Relaxed point defects in Ga3STe2 (C2/m)

Each is one defect in a periodic cell, named by the atoms that it adds and removes. Nearby atoms may have rearranged, and its site needn't be the most stable one. Unless it was free, the lattice is the bulk crystal's, which may come from another functional.

Ga in place of one S atom (Ga25S7Te16, charge -3), loosely relaxed in r2SCAN+rVV10:
48
Lattice="-5.6042 -5.8706 8.3046 -5.6042 5.8706 8.3046 -7.9392 -5.8706 -8.4878" pbc="T T T"
Ga -8.038 -5.875 -7.281
Te -11.24 -7.834 -2.733
Te -11.242 -3.894 -2.727
Te -7.875 -1.94 -2.555
S -7.877 -5.867 -2.316
Ga -10.054 -5.866 -1.41
Ga -6.839 -4.007 -1.287
Ga -3.416 -1.831 -1.286
Ga -10.218 -1.874 -1.171
Ga -13.497 -7.722 0.95
Ga -10.229 -5.868 1
Ga -13.495 -4.037 0.956
Ga -6.755 -4.029 1.133
Ga -3.363 -1.855 1.129
Ga -9.928 -1.542 1.26
Ga -7.301 -0.002 1.298
S -12.408 -5.88 1.916
S -2.27 -0.018 2.125
Te -12.508 -9.729 2.298
Te -9.086 -7.791 2.344
Te -12.495 -2.019 2.28
Te -9.084 -3.952 2.353
Te -5.641 -1.996 2.387
Ga -9.083 0.003 3.012
Te -6.68 -3.92 5.742
Te -10.106 -2.007 5.709
Te -10.111 1.988 5.697
Te -6.686 3.909 5.747
Te -13.496 -3.932 5.754
S -16.863 -5.875 6.022
S -6.74 -0.002 6.036
S -10.105 -5.876 6.051
Ga -9.01 -4.059 7.032
Ga -12.448 -1.865 7.007
Ga -5.621 -1.832 7.017
Ga -8.899 -0.003 6.975
Ga -5.622 1.827 7.026
Ga -15.844 -3.997 7.138
Ga -12.248 -5.862 7.214
Ga -8.951 -4.035 9.447
Ga -12.362 -1.864 9.427
Ga -9.143 0.001 9.383
Ga -15.56 -4.333 9.57
S -11.246 -0.013 10.376
Te -11.239 -3.888 10.685
Te -7.892 -1.929 10.69
Te -7.89 1.931 10.692
Ga -11.062 -0.006 15.408

Ga in place of one S atom (Ga25S7Te16, charge -2, atomic moments summing to 0.5 μB), loosely relaxed in r2SCAN+rVV10:
48
Lattice="-5.6042 -5.8706 8.3046 -5.6042 5.8706 8.3046 -7.9392 -5.8706 -8.4878" pbc="T T T"
Ga -8.049 -5.878 -7.257
Te -11.237 -7.838 -2.723
Te -11.241 -3.908 -2.73
Te -7.888 -1.938 -2.514
S -7.874 -5.871 -2.302
Ga -10.051 -5.869 -1.399
Ga -6.815 -4.019 -1.287
Ga -3.408 -1.839 -1.292
Ga -10.234 -1.89 -1.187
Ga -13.522 -7.701 0.944
Ga -10.235 -5.871 1.009
Ga -13.518 -4.049 0.964
Ga -6.755 -4.016 1.138
Ga -3.342 -1.874 1.126
Ga -10.095 -1.775 1.25
Ga -7.001 -0.011 1.302
S -12.411 -5.88 1.922
S -2.286 -0.013 2.117
Te -12.566 -9.699 2.338
Te -12.553 -2.042 2.342
Te -9.089 -7.756 2.402
Te -9.087 -3.976 2.392
Te -5.595 -2.022 2.437
Ga -9.087 0.007 2.473
Te -10.099 -1.99 5.713
Te -10.09 1.972 5.69
Te -13.491 -3.949 5.798
Te -6.675 -3.918 5.755
Te -6.674 3.908 5.753
S -10.087 -5.875 6.045
S -6.733 0.004 6.022
S -16.853 -5.867 6.071
Ga -9.01 -4.044 7.025
Ga -12.434 -1.857 7.019
Ga -5.623 -1.823 7.016
Ga -8.88 -0.001 6.991
Ga -5.62 1.828 7.033
Ga -15.837 -3.986 7.131
Ga -12.218 -5.88 7.186
Ga -8.945 -4.02 9.439
Ga -12.367 -1.872 9.441
Ga -9.146 -0.003 9.395
Ga -15.715 -4.088 9.577
S -11.266 -0.009 10.369
Te -11.201 -3.864 10.74
Te -7.897 -1.924 10.703
Te -7.898 1.916 10.715
Ga -11.072 -0.005 15.43

Te in place of one Ga atom (Ga23S8Te17, charge +1), loosely relaxed in r2SCAN+rVV10:
48
Lattice="-5.6042 -5.8706 8.3046 -5.6042 5.8706 8.3046 -7.9392 -5.8706 -8.4878" pbc="T T T"
Te -8.122 -5.837 -7.646
Te -11.239 -7.851 -2.716
Te -11.236 -3.892 -2.706
Te -7.738 -1.996 -2.676
S -7.839 -5.868 -2.345
Ga -10.093 -1.846 -1.488
Ga -10.004 -5.875 -1.423
Ga -6.795 -4.054 -1.277
Ga -3.39 -1.77 -1.021
Ga -10.065 -1.823 0.935
Ga -13.594 -7.658 0.982
Ga -10.34 -5.871 0.979
Ga -13.596 -4.062 1.006
Ga -6.815 -4.061 1.136
Ga -6.901 -0.001 1.111
Ga -3.428 -1.735 1.431
S -12.467 -5.868 1.99
S -9.069 -0.005 2.019
Te -12.39 -9.771 2.201
Te -12.425 -1.93 2.228
Te -9.202 -3.906 2.348
Te -9.197 -7.832 2.356
Te -5.846 -2.023 2.466
S -2.787 -0.028 2.79
Te -13.326 -3.875 5.602
S -16.596 -5.863 5.659
Te -6.725 -3.885 5.802
Te -6.728 3.89 5.804
Te -9.995 -2.016 5.914
Te -9.994 2.006 5.9
S -6.704 0.014 6.113
S -10.034 -5.866 6.156
Ga -15.678 -4.008 6.806
Ga -12.219 -5.867 7.003
Ga -12.407 -1.821 7.02
Ga -5.603 -1.823 7.06
Ga -5.6 1.844 7.078
Ga -8.813 0.002 7.155
Ga -8.985 -4.103 7.298
Ga -15.632 -4.05 9.231
Ga -12.416 -1.829 9.437
Ga -9.128 -0.007 9.551
Ga -9.019 -4.179 9.746
S -11.316 -0.011 10.444
Te -11.442 -3.862 10.78
Te -7.9 -2 10.834
Te -7.91 1.975 10.851
Ga -10.797 0.005 14.884

Te in place of one Ga atom (Ga23S8Te17, charge -1), loosely relaxed in r2SCAN+rVV10:
48
Lattice="-5.6042 -5.8706 8.3046 -5.6042 5.8706 8.3046 -7.9392 -5.8706 -8.4878" pbc="T T T"
Te -8.278 -6.021 -7.832
Te -11.261 -7.888 -2.655
Te -11.248 -3.909 -2.697
Te -7.803 -1.985 -2.607
S -7.874 -5.897 -2.373
Ga -10.025 -5.891 -1.407
Ga -10.149 -1.855 -1.426
Ga -6.81 -4.09 -1.314
Ga -3.374 -1.851 -1.159
Ga -10.331 -5.861 0.991
Ga -13.547 -3.997 0.958
Ga -10.092 -1.801 0.989
Ga -13.448 -7.852 1.144
Ga -6.793 -4.054 1.102
Ga -6.926 -0.011 1.116
Ga -3.315 -1.733 1.286
S -12.468 -5.823 1.927
S -9.071 -0.004 2.059
Te -12.484 -1.844 2.175
Te -9.104 -7.796 2.293
Te -9.166 -3.9 2.328
Te -5.787 -2.029 2.39
Te -12.238 -9.517 2.711
S -2.837 -0.032 2.724
Te -6.807 3.738 5.541
S -16.658 -5.901 5.695
Te -13.451 -3.894 5.711
Te -6.708 -3.976 5.771
Te -10.014 -2.061 5.829
Te -10.033 1.917 5.824
S -10.089 -5.907 6.108
S -6.694 -0.11 6.198
Ga -12.247 -5.873 7.03
Ga -15.815 -4.063 6.973
Ga -12.392 -1.825 7.001
Ga -5.661 1.835 7.03
Ga -8.849 -0.063 7.129
Ga -8.986 -4.153 7.217
Ga -5.602 -1.964 7.199
Ga -15.853 -4.051 9.417
Ga -12.392 -1.776 9.4
Ga -9.102 -0.033 9.524
Ga -8.98 -4.171 9.673
S -11.277 0.009 10.433
Te -11.408 -3.852 10.672
Te -7.899 -2.003 10.819
Te -7.886 1.972 10.778
Ga -10.899 -0.221 14.83

Te in place of one Ga atom (Ga23S8Te17, charge -3), loosely relaxed in r2SCAN+rVV10:
48
Lattice="-5.6042 -5.8706 8.3046 -5.6042 5.8706 8.3046 -7.9392 -5.8706 -8.4878" pbc="T T T"
Te -11.273 -3.866 -2.66
Te -11.269 -7.882 -2.625
S -7.911 -5.86 -2.454
Te -7.91 -1.961 -2.526
Ga -10.021 -5.859 -1.408
Ga -6.81 -4.089 -1.351
Ga -10.271 -1.817 -1.273
Ga -3.335 -1.786 -1.18
Te -0.539 0.024 0.706
Ga -10.281 -5.872 0.992
Ga -13.432 -7.926 1.091
Ga -6.729 -4.089 1.05
Ga -13.414 -3.872 1.094
Ga -6.889 -0.005 1.128
Ga -10.243 -1.833 1.169
Ga -2.976 -1.619 1.228
S -12.447 -5.897 1.808
S -9.038 -0.022 2.085
Te -5.658 -2.038 2.226
Te -9.044 -7.82 2.261
Te -9.026 -3.953 2.287
Te -12.263 -9.557 2.732
Te -12.278 -2.211 2.712
S -3.003 0.006 2.831
Te -6.769 -3.788 5.523
Te -6.767 3.814 5.542
Te -10.037 -1.939 5.749
S -16.8 -5.877 5.817
Te -13.524 -3.904 5.785
Te -10.028 1.989 5.794
S -10.098 -5.858 6.103
S -6.659 0.006 6.277
Ga -12.413 -1.764 6.934
Ga -15.882 -4.072 7.045
Ga -12.253 -5.865 7.051
Ga -8.954 -4.04 7.106
Ga -5.658 -1.964 7.149
Ga -8.85 0.004 7.107
Ga -5.645 1.973 7.151
Ga -12.344 -1.789 9.337
Ga -8.626 -4.233 9.532
Ga -15.856 -4.086 9.48
Ga -9.059 -0.005 9.497
S -11.228 -0.009 10.395
Te -11.273 -3.829 10.53
Te -7.858 -1.988 10.79
Te -7.843 1.989 10.769
Ga -11.126 0.016 14.908

Te in place of one Ga atom (Ga23S8Te17, charge -5), loosely relaxed in r2SCAN+rVV10:
48
Lattice="-5.6042 -5.8706 8.3046 -5.6042 5.8706 8.3046 -7.9392 -5.8706 -8.4878" pbc="T T T"
Te -6.812 -3.948 -5.623
Te -11.333 -7.854 -2.57
Te -11.522 -3.842 -2.593
Te -8.008 -2.01 -2.489
S -8.029 -5.868 -2.318
Ga -3.138 -1.776 -1.399
Ga -10.223 -5.776 -1.31
Ga -6.848 -4.082 -1.303
Ga -10.479 -1.849 -1.23
Te -13.368 -0.64 0.168
Ga -2.298 -1.57 0.904
Ga -10.38 -5.924 1.114
Ga -6.758 -4.072 1.097
Ga -6.944 -0.105 1.102
Ga -13.423 -7.936 1.219
Ga -13.127 -4.041 1.162
Ga -10.326 -1.938 1.248
Te -5.529 -2.034 2.087
S -9.076 -0.086 2.071
Te -9.142 -7.993 2.171
S -12.39 -6.099 2.236
Te -9.026 -4.042 2.401
S -2.684 -0.01 2.543
Te -12.215 -2.273 2.996
S -16.736 -5.887 5.629
Te -6.766 -3.697 5.638
Te -13.585 -3.895 5.808
Te -10.032 1.984 5.826
Te -10.07 -1.971 5.876
S -10.197 -5.843 6.102
S -6.686 -0.066 6.305
Ga -12.331 -5.891 7.034
Ga -15.962 -4.125 6.987
Ga -12.484 -1.784 6.987
Ga -8.978 -4.102 7.113
Ga -8.815 -0.001 7.142
Ga -5.698 -1.897 7.274
Ga -6.127 2.28 7.306
Ga -15.985 -4.239 9.415
Ga -12.366 -1.809 9.383
Ga -9.003 0.108 9.519
Ga -8.89 -4.163 9.551
S -11.207 -0.005 10.374
Te -11.336 -3.906 10.577
Te -7.922 -1.977 10.799
Te -7.746 2.09 10.759
Te -12.63 -1.577 13.197
Ga -11.109 -0.058 14.539

Te in place of one Ga atom (Ga23S8Te17, charge -2, atomic moments summing to 0.6 μB), loosely relaxed in r2SCAN+rVV10:
48
Lattice="-5.6042 -5.8706 8.3046 -5.6042 5.8706 8.3046 -7.9392 -5.8706 -8.4878" pbc="T T T"
Te -11.252 -3.873 -2.678
Te -11.262 -7.883 -2.646
Te -7.851 -1.966 -2.586
S -7.893 -5.866 -2.423
Ga -10.022 -5.87 -1.411
Ga -10.2 -1.825 -1.352
Ga -6.803 -4.08 -1.342
Ga -3.347 -1.822 -1.18
Te -0.546 -0.092 0.725
Ga -10.296 -5.863 0.993
Ga -13.453 -3.904 1.05
Ga -13.436 -7.871 1.117
Ga -6.75 -4.056 1.068
Ga -10.162 -1.811 1.075
Ga -6.885 -0.006 1.109
Ga -3.081 -1.641 1.24
S -12.444 -5.85 1.881
S -9.031 -0.005 2.054
Te -9.072 -7.804 2.287
Te -9.085 -3.918 2.307
Te -5.691 -2.025 2.29
Te -12.354 -1.991 2.484
Te -12.256 -9.555 2.685
S -2.964 0.018 2.818
Te -6.726 -3.865 5.64
Te -6.772 3.795 5.554
Te -13.47 -3.891 5.724
S -16.737 -5.878 5.774
Te -10.021 -2.014 5.832
Te -10.024 1.952 5.793
S -10.075 -5.873 6.109
S -6.657 -0.025 6.244
Ga -12.24 -5.864 7.025
Ga -15.825 -4.059 6.995
Ga -12.415 -1.785 6.964
Ga -8.834 -0.015 7.116
Ga -5.64 1.93 7.109
Ga -8.919 -4.119 7.181
Ga -5.627 -1.948 7.172
Ga -15.835 -4.061 9.434
Ga -12.375 -1.754 9.366
Ga -9.063 0.011 9.511
Ga -8.874 -4.161 9.64
S -11.238 0.016 10.405
Te -11.362 -3.813 10.614
Te -7.873 -1.973 10.809
Te -7.848 2.011 10.785
Ga -11.02 -0.079 14.935

Te in place of one Ga atom (Ga23S8Te17, charge -4, atomic moments summing to 0.6 μB), loosely relaxed in r2SCAN+rVV10:
48
Lattice="-5.6042 -5.8706 8.3046 -5.6042 5.8706 8.3046 -7.9392 -5.8706 -8.4878" pbc="T T T"
Te -11.305 -7.89 -2.612
Te -11.295 -3.872 -2.647
S -7.9 -5.859 -2.462
Te -7.94 -1.974 -2.493
Ga -10.027 -5.868 -1.426
Ga -6.808 -4.095 -1.335
Ga -10.329 -1.81 -1.271
Ga -3.272 -1.766 -1.209
Te -0.422 0.042 0.6
Ga -10.274 -5.875 0.971
Ga -13.422 -7.981 1.121
Ga -6.745 -4.094 1.069
Ga -13.4 -3.813 1.106
Ga -6.893 -0.005 1.124
Ga -10.291 -1.815 1.182
Ga -2.896 -1.626 1.206
S -12.445 -5.891 1.735
S -9.04 -0.026 2.084
Te -5.618 -2.032 2.18
Te -9.075 -7.843 2.253
Te -9.055 -3.943 2.289
Te -12.266 -9.6 2.822
Te -12.268 -2.191 2.801
S -2.93 0.001 2.795
Te -6.774 -3.822 5.402
Te -6.768 3.856 5.421
S -16.789 -5.875 5.75
Te -13.55 -3.895 5.823
Te -10.039 -1.925 5.787
Te -10.007 1.99 5.839
S -10.109 -5.854 6.129
S -6.677 0.006 6.362
Ga -15.936 -4.082 7.049
Ga -12.418 -1.753 6.956
Ga -12.264 -5.868 7.055
Ga -8.893 -4.043 7.078
Ga -5.706 2.033 7.147
Ga -5.729 -2.023 7.161
Ga -8.859 0.001 7.165
Ga -12.356 -1.781 9.362
Ga -8.546 -4.226 9.514
Ga -15.913 -4.119 9.495
Ga -9.06 -0.007 9.554
S -11.248 -0.004 10.443
Te -11.236 -3.835 10.495
Te -7.85 -1.983 10.84
Te -7.829 1.987 10.81
Ga -11.133 0.02 14.775

Te in place of one S atom (Ga24S7Te17, charge -2), relaxed in r2SCAN+rVV10:
48
Lattice="-5.6042 -5.8706 8.3046 -5.6042 5.8706 8.3046 -7.9392 -5.8706 -8.4878" pbc="T T T"
Ga -8.136 -5.87 -7.254
Te -11.159 -7.873 -2.555
Te -7.849 -1.944 -2.608
Te -11.164 -3.871 -2.545
S -7.867 -5.873 -2.26
Ga -3.376 -1.697 -1.359
Ga -9.999 -5.873 -1.283
Ga -6.85 -3.983 -1.284
Ga -10.049 -1.779 -1.181
Ga -13.609 -7.663 1.005
Ga -13.604 -4.071 1.026
Ga -7.322 0.026 0.969
Ga -10.31 -5.874 1.115
Ga -6.785 -3.984 1.132
Ga -3.478 -1.756 1.067
Ga -10.18 -1.843 1.251
S -12.487 -5.874 2.043
S -2.348 0 2.167
Te -12.607 -9.699 2.326
Te -9.094 -7.813 2.418
Te -9.103 -3.945 2.446
Te -12.614 -2.029 2.351
Te -5.756 -1.91 2.372
Te -9.396 -0.005 2.927
S -9.69 -5.848 5.568
Te -13.413 -3.968 5.715
Te -6.566 -3.877 5.775
Te -10.086 -2.023 5.788
Te -10.099 2.045 5.791
Te -6.585 3.87 5.792
S -16.811 -5.874 6.105
S -6.702 0.012 6.059
Ga -8.951 -4.138 6.938
Ga -11.78 -5.929 7.025
Ga -12.446 -1.893 7.011
Ga -8.869 0.013 6.998
Ga -15.647 -4.095 7.113
Ga -5.597 -1.8 7.088
Ga -5.594 1.807 7.109
Ga -9.079 -4.119 9.368
Ga -12.377 -1.877 9.423
Ga -9.19 0.009 9.388
Ga -15.773 -4.052 9.54
S -11.313 0.004 10.36
Te -11.342 -3.937 10.679
Te -8.028 -1.98 10.668
Te -8.027 1.986 10.689
Ga -11.061 -0.003 15.449

Te in place of one S atom (Ga24S7Te17, charge -4), relaxed in r2SCAN+rVV10:
48
Lattice="-5.6042 -5.8706 8.3046 -5.6042 5.8706 8.3046 -7.9392 -5.8706 -8.4878" pbc="T T T"
Ga -8.066 -5.88 -7.281
Te -11.372 -7.33 -3.169
Te -7.832 -1.869 -2.509
Te -11.135 -3.643 -2.41
S -7.878 -5.865 -2.249
Ga -10.088 -5.873 -1.427
Ga -6.885 -3.981 -1.252
Ga -3.411 -1.718 -1.328
Ga -10.032 -1.469 -1.073
Ga -13.389 -7.799 0.854
Ga -10.281 -6.077 0.99
Ga -13.549 -4.107 1.025
Ga -6.769 -4.059 1.148
Ga -3.455 -1.807 1.097
Ga -7.35 0.024 1.114
Ga -10.108 -1.77 1.349
S -12.44 -5.954 1.965
S -2.292 -0.04 2.134
Te -12.498 -9.787 2.323
Te -9.135 -4.069 2.33
Te -9.138 -7.973 2.405
Te -12.579 -2.047 2.365
Te -5.732 -2.008 2.383
Te -9.2 -0.218 3.223
S -9.743 -5.887 5.602
Te -13.562 -3.905 5.778
Te -6.601 -3.867 5.764
Te -10.136 2.027 5.825
Te -6.634 3.892 5.808
Te -10.15 -2.07 5.9
S -16.839 -5.742 6.048
S -6.782 0.075 6.126
Ga -5.472 -1.749 6.916
Ga -8.971 -4.19 6.964
Ga -11.859 -5.772 7.112
Ga -16.033 -3.568 7.098
Ga -12.532 -1.915 7.077
Ga -8.933 0.007 7.052
Ga -5.6 1.855 7.117
Ga -15.552 -4.497 9.4
Ga -9.074 -4.177 9.378
Ga -9.189 -0.047 9.432
Ga -12.421 -1.927 9.488
S -11.302 -0.054 10.423
Te -7.879 -2.047 10.534
Te -7.975 1.928 10.7
Te -11.286 -3.944 10.758
Ga -11.027 0.023 15.414

Te in place of one S atom (Ga24S7Te17, charge -3, atomic moments summing to 0.6 μB), relaxed in r2SCAN+rVV10:
48
Lattice="-5.6042 -5.8706 8.3046 -5.6042 5.8706 8.3046 -7.9392 -5.8706 -8.4878" pbc="T T T"
Ga -8.077 -5.871 -7.264
Te -11.33 -7.58 -2.969
Te -7.874 -1.926 -2.582
Te -11.172 -3.747 -2.46
S -7.888 -5.891 -2.256
Ga -10.071 -5.9 -1.381
Ga -6.89 -3.999 -1.274
Ga -3.397 -1.764 -1.293
Ga -10.08 -1.614 -1.138
Ga -13.464 -7.763 0.912
Ga -10.281 -6.023 1.036
Ga -13.564 -4.099 1.033
Ga -6.771 -3.993 1.131
Ga -3.435 -1.809 1.135
Ga -7.309 0.275 1.051
Ga -10.13 -1.807 1.299
S -12.447 -5.934 1.989
Te -12.429 -9.763 2.237
S -2.286 -0.037 2.196
Te -12.574 -2.042 2.345
Te -5.776 -1.887 2.323
Te -9.124 -4.034 2.356
Te -9.079 -7.891 2.457
Te -9.286 -0.176 3.127
S -9.846 -5.893 5.732
Te -13.507 -3.914 5.665
Te -6.646 -3.888 5.762
Te -10.128 2.001 5.821
Te -6.647 3.876 5.798
Te -10.141 -2.075 5.867
S -16.867 -5.797 6.06
S -6.767 0.046 6.066
Ga -11.986 -5.83 7.02
Ga -8.99 -4.159 7.018
Ga -15.885 -3.778 7.018
Ga -5.576 -1.775 6.976
Ga -8.909 -0.021 7.031
Ga -12.517 -1.93 7.062
Ga -5.628 1.823 7.116
Ga -15.341 -4.29 9.395
Ga -9.017 -4.138 9.439
Ga -9.159 -0.036 9.421
Ga -12.38 -1.871 9.482
S -11.283 0.011 10.389
Te -7.891 -2.016 10.634
Te -7.984 1.932 10.725
Te -11.256 -3.881 10.786
Ga -11.082 0.007 15.428

S in place of one Ga atom (Ga23S9Te16, charge +1), loosely relaxed in r2SCAN+rVV10:
48
Lattice="-5.6042 -5.8706 8.3046 -5.6042 5.8706 8.3046 -7.9392 -5.8706 -8.4878" pbc="T T T"
Ga -8.078 -5.916 -7.266
Te -11.293 -3.779 -2.806
Te -11.266 -7.814 -2.71
Te -7.855 -1.973 -2.593
S -7.858 -5.837 -2.349
Ga -10.052 -5.743 -1.574
Ga -6.797 -4.021 -1.27
Ga -10.145 -1.933 -1.26
Ga -3.411 -1.829 -1.239
Ga -10.407 -5.715 0.794
Ga -13.545 -7.585 0.865
Ga -13.53 -3.962 0.932
Ga -6.673 -4.092 1.165
Ga -10.054 -1.997 1.176
Ga -3.293 -1.874 1.182
Ga -6.955 -0.199 1.27
S -12.45 -5.796 1.9
Te -12.37 -9.619 2.166
Te -9.178 -7.503 2.224
S -2.255 -0.003 2.229
Te -12.445 -1.998 2.36
S -8.888 -0.554 2.404
Te -8.984 -4.231 2.522
Te -5.557 -2.078 2.5
Te -10.1 -1.999 5.726
Te -10.089 1.998 5.724
Te -6.727 3.981 5.706
Te -6.732 -3.895 5.799
Te -13.499 -3.925 5.881
S -6.75 0.072 5.957
S -10.166 -5.869 6.149
S -16.857 -5.847 6.245
Ga -15.86 -3.908 6.998
Ga -12.402 -1.789 7.007
Ga -5.708 -1.751 6.956
Ga -8.869 0.004 6.978
Ga -5.672 1.901 6.99
Ga -9.066 -4.025 7.106
Ga -12.281 -5.945 7.173
S -15.764 -3.893 9.35
Ga -12.3 -1.827 9.409
Ga -9.048 -0.011 9.402
Ga -8.985 -4.053 9.525
S -11.164 -0.054 10.425
Te -11.384 -3.94 10.733
Te -7.835 -1.982 10.759
Te -7.846 1.928 10.762
Ga -11.161 0.013 15.433

S in place of one Ga atom (Ga23S9Te16, charge -1), loosely relaxed in r2SCAN+rVV10:
48
Lattice="-5.6042 -5.8706 8.3046 -5.6042 5.8706 8.3046 -7.9392 -5.8706 -8.4878" pbc="T T T"
Ga -8.008 -5.86 -7.393
Te -11.308 -7.705 -2.844
Te -7.849 -1.988 -2.585
Te -11.213 -3.889 -2.529
S -7.908 -5.89 -2.243
Ga -10.041 -5.928 -1.256
Ga -3.448 -1.871 -1.263
Ga -10.189 -1.728 -1.294
Ga -6.823 -4.051 -1.241
Ga -13.49 -7.597 0.854
Ga -13.458 -4.005 0.997
Ga -3.285 -1.893 1.146
Ga -10.198 -6.001 1.159
Ga -6.708 -4.057 1.173
Ga -10 -1.607 1.152
Ga -6.998 -0.062 1.341
Te -12.212 -9.672 1.956
S -12.425 -5.855 1.978
S -2.201 -0.012 2.091
Te -9.102 -3.888 2.271
Te -12.425 -1.91 2.285
Te -5.564 -2.026 2.44
S -8.845 -0.295 2.589
Te -9.039 -7.684 2.725
S -16.967 -5.967 5.688
Te -6.766 -3.896 5.709
Te -10.123 1.94 5.738
Te -6.74 3.897 5.732
Te -13.519 -3.927 5.798
Te -10.207 -1.998 5.829
S -6.789 0.059 6.005
S -10.222 -5.883 6.2
Ga -16.056 -4.026 6.555
Ga -5.7 -1.781 6.931
Ga -8.903 -0.014 7.043
Ga -9.065 -4.037 7.073
Ga -5.683 1.86 7.073
Ga -12.372 -5.92 7.21
Ga -12.519 -1.849 7.176
S -15.973 -4.345 8.774
Ga -8.947 -4.048 9.474
Ga -9.074 -0.026 9.464
Ga -12.494 -1.859 9.609
S -11.2 -0.026 10.429
Te -7.789 -2.021 10.748
Te -11.246 -3.924 10.777
Te -7.829 1.935 10.777
Ga -11.1 -0.002 15.285

S in place of one Ga atom (Ga23S9Te16, charge -3), relaxed in r2SCAN+rVV10:
48
Lattice="-5.6042 -5.8706 8.3046 -5.6042 5.8706 8.3046 -7.9392 -5.8706 -8.4878" pbc="T T T"
Ga -8.045 -5.749 -7.24
Te -7.269 -3.93 -5.555
Te -11.287 -7.765 -2.868
Te -11.141 -3.931 -2.537
Te -7.819 -1.977 -2.544
S -7.854 -5.934 -2.242
Ga -10.01 -6.017 -1.253
Ga -6.724 -4.081 -1.29
Ga -3.41 -1.931 -1.278
Ga -10.202 -1.735 -1.332
Ga -10.324 -0.576 0.807
Ga -13.341 -4.012 1.044
Ga -13.403 -7.83 1.148
Ga -6.791 -4.078 1.118
Ga -3.341 -1.92 1.126
Ga -10.145 -6.029 1.173
Ga -6.984 -0.035 1.264
S -12.364 -5.896 2.031
Te -9.195 -3.765 1.974
S -2.322 -0.068 2.098
Te -12.331 -1.855 2.238
Te -5.629 -2.056 2.385
S -8.854 -0.213 2.46
Te -9.065 -7.863 2.606
S -17.005 -6.019 5.509
Te -10.031 1.907 5.638
Te -13.381 -3.941 5.657
Te -6.714 -3.914 5.788
Te -10.111 -2.01 5.824
Te -6.652 3.885 5.843
S -10.133 -5.905 6.181
S -6.663 -0.054 6.231
Ga -15.915 -4.168 6.371
Ga -9.013 -4.057 7.115
Ga -12.452 -1.891 7.141
Ga -8.862 0.002 7.067
Ga -5.579 1.831 7.138
Ga -12.3 -5.898 7.154
Ga -5.536 -1.942 7.178
S -16.431 -4.248 8.495
Ga -8.966 -4.048 9.52
Ga -9.133 0.007 9.461
Ga -12.489 -1.886 9.581
S -11.256 -0.011 10.398
Te -7.918 -1.926 10.733
Te -7.796 1.951 10.734
Te -11.264 -3.936 10.793
Ga -10.967 0.055 15.419

S in place of one Ga atom (Ga23S9Te16, charge -5), loosely relaxed in r2SCAN+rVV10:
48
Lattice="-5.6042 -5.8706 8.3046 -5.6042 5.8706 8.3046 -7.9392 -5.8706 -8.4878" pbc="T T T"
Te -11.303 -3.983 -2.553
Te -7.942 -2.056 -2.567
Te -11.546 -7.966 -2.523
S -7.994 -5.947 -2.237
Ga -10.275 -1.816 -1.37
Ga -10.195 -6.027 -1.284
Ga -6.833 -4.108 -1.316
Ga -3.49 -1.737 -1.182
S -13.255 -10.547 -0.158
Ga -10.345 -1.702 1.038
Ga -6.926 -0.04 1.031
Ga -10.353 -5.926 1.143
Ga -6.741 -4.055 1.087
Ga -13.403 -3.957 1.228
Ga -3.318 -1.76 1.231
Ga -13.314 -7.701 1.404
S -9.044 -0.01 2.064
Te -9.162 -3.821 2.156
S -12.347 -5.75 2.341
Te -12.587 -1.756 2.284
Te -8.949 -7.817 2.403
Te -5.742 -1.998 2.389
S -2.442 -0.053 2.382
Te -12.221 -9.57 2.899
Te -7.069 -4.553 4.858
S -16.704 -5.908 5.655
Te -13.581 -3.919 5.8
Te -9.966 -1.974 5.754
Te -10.028 1.947 5.888
Te -6.677 3.735 5.975
S -10.18 -5.908 6.08
S -6.659 0.002 6.216
Ga -12.251 -5.93 6.953
Ga -12.355 -1.902 6.958
Ga -16.106 -4.12 7.119
Ga -7.974 -3.425 7.054
Ga -8.769 -0.043 7.102
Ga -5.658 1.719 7.316
Ga -5.879 -2.237 7.555
Ga -8.609 -4.216 9.306
Ga -12.302 -1.851 9.353
Ga -8.972 -0.122 9.5
Ga -15.866 -4.027 9.555
S -11.189 -0.032 10.326
Te -11.17 -3.936 10.469
Te -7.918 1.956 10.792
Te -7.891 -2.062 10.914
Ga -11.047 0.147 14.722

S in place of one Ga atom (Ga23S9Te16, charge -2, atomic moments summing to 0.7 μB), loosely relaxed in r2SCAN+rVV10:
48
Lattice="-5.6042 -5.8706 8.3046 -5.6042 5.8706 8.3046 -7.9392 -5.8706 -8.4878" pbc="T T T"
Ga -8.049 -5.726 -7.243
Te -7.241 -3.913 -5.555
Te -11.271 -7.779 -2.832
Te -11.143 -3.939 -2.497
Te -7.826 -1.964 -2.544
S -7.848 -5.929 -2.224
Ga -6.736 -4.059 -1.287
Ga -3.406 -1.906 -1.271
Ga -10.206 -1.732 -1.337
Ga -9.991 -6.019 -1.237
Ga -10.321 -0.608 0.829
Ga -13.37 -3.981 1.026
Ga -13.437 -7.835 1.136
Ga -6.765 -4.056 1.131
Ga -3.333 -1.909 1.134
Ga -10.161 -6.022 1.213
Ga -6.957 -0.028 1.276
S -12.396 -5.888 1.976
Te -9.162 -3.789 2.009
S -2.321 -0.054 2.096
Te -12.362 -1.836 2.24
Te -5.61 -2.042 2.408
Te -9.092 -7.953 2.518
S -8.829 -0.29 2.472
S -17.002 -6.029 5.516
Te -13.364 -3.947 5.649
Te -10.029 1.926 5.677
Te -6.703 -3.901 5.769
Te -10.1 -2.012 5.802
Te -6.676 3.896 5.803
S -10.127 -5.902 6.158
S -6.679 -0.048 6.228
Ga -15.894 -4.189 6.385
Ga -9.006 -4.056 7.092
Ga -12.428 -1.903 7.116
Ga -8.871 -0.009 7.072
Ga -5.609 1.846 7.109
Ga -12.283 -5.891 7.151
Ga -5.549 -1.933 7.168
S -16.424 -4.281 8.518
Ga -8.965 -4.042 9.503
Ga -9.164 0.015 9.472
Ga -12.452 -1.892 9.563
S -11.289 -0.016 10.427
Te -7.944 -1.923 10.731
Te -7.807 1.956 10.74
Te -11.246 -3.925 10.808
Ga -10.974 0.058 15.401
